Relaxed surfaces of Al2S3 (P-3m1)

Miller indices refer to the conventional cell with roughly a = 3.5 Å, c = 8.9 Å. A slab's termination, or an adsorbate's site, needn't be the most stable one. Unless it was free, the lattice is the bulk crystal's, which may come from another functional.

A (0001) slab (4 Al and 6 S atoms), relaxed in r2SCAN+rVV10 with the first 4 atoms held:
10
Lattice="3.4782 0 0 -1.7391 3.0122 0 0 0 28.367" pbc="T T F"
Al 0 2.008 11.431
S 1.739 1.004 12.539
S 0 2.008 15.828
Al 1.739 1.004 16.936
S 0 2.008 6.96
Al 1.739 1.004 8.068
S 0 0 9.749
S 0 0 18.618
Al 0 2.008 20.299
S 1.739 1.004 21.407
